Relaxed surfaces of TiInCu2 (Fm-3m)

Miller indices refer to the conventional cell with roughly a = 6.2 Å. A slab's termination, or an adsorbate's site, needn't be the most stable one. Unless it was free, the lattice is the bulk crystal's, which may come from another functional.

A (110) slab with H added as an adsorbate (Cu16HIn8Ti8), relaxed in RPBE with the first 16 atoms held:
33
Lattice="4.4741 6.3273 0 -4.4741 6.3273 0 0 0 21.4111" pbc="T T F"
In 0 3.164 5.773
In 0 9.491 5.773
Ti 0 0 6.192
Cu -2.237 4.878 6.153
Cu 2.237 4.878 6.153
Ti 0 6.327 6.192
Cu -2.237 7.777 6.153
Cu 2.237 7.777 6.153
Cu 0 1.67 8.184
Cu 0 4.658 8.184
Cu 0 7.997 8.184
Cu 0 10.985 8.184
Ti -2.237 3.164 8.38
Ti 2.237 3.164 8.38
In -2.237 6.327 8.435
In 2.237 6.327 8.435
In 0 3.164 10.459
Ti 0 6.347 10.501
In 0.001 9.491 10.481
Ti 0 12.635 10.5
Cu -2.224 4.833 10.754
Cu 2.224 4.832 10.752
Cu -2.25 7.823 10.753
Cu 2.251 7.822 10.753
Cu 0.001 1.549 12.703
Ti -2.182 3.164 12.746
Ti 2.186 3.164 12.746
Cu 0.001 4.779 12.702
Cu 0.001 8.078 12.775
Cu 0.002 10.903 12.776
In -2.236 6.328 13.183
In 2.239 6.327 13.182
H -0.013 3.164 13.506
